Relaxed surfaces of YTiSi (P4/nmm)

Miller indices refer to the conventional cell with roughly a = 4.0 Å, c = 7.5 Å. A slab's termination, or an adsorbate's site, needn't be the most stable one. Unless it was free, the lattice is the bulk crystal's, which may come from another functional.

A (001) slab (8 Si, 8 Ti and 8 Y atoms, net moment 0.8 μB), relaxed in r2SCAN:
24
Lattice="4.0199 0 0 0 4.0199 0 0 0 43.6937" pbc="T T F"
Y 1.005 1.005 7.729
Si 3.015 3.015 8.522
Ti 3.015 1.005 10.32
Ti 1.005 3.015 10.32
Si 1.005 1.005 12.139
Y 3.015 3.015 13.003
Y 1.005 1.005 15.329
Si 3.015 3.015 16.198
Ti 3.015 1.005 18.005
Ti 1.005 3.015 18.005
Si 1.005 1.005 19.809
Y 3.015 3.015 20.681
Y 1.005 1.005 23.013
Si 3.015 3.015 23.882
Ti 3.015 1.005 25.687
Ti 1.005 3.015 25.687
Si 1.005 1.005 27.488
Y 3.015 3.015 28.369
Y 1.005 1.005 30.689
Si 3.015 3.015 31.559
Ti 3.015 1.005 33.375
Ti 1.005 3.015 33.375
Si 1.005 1.005 35.174
Y 3.015 3.015 35.966
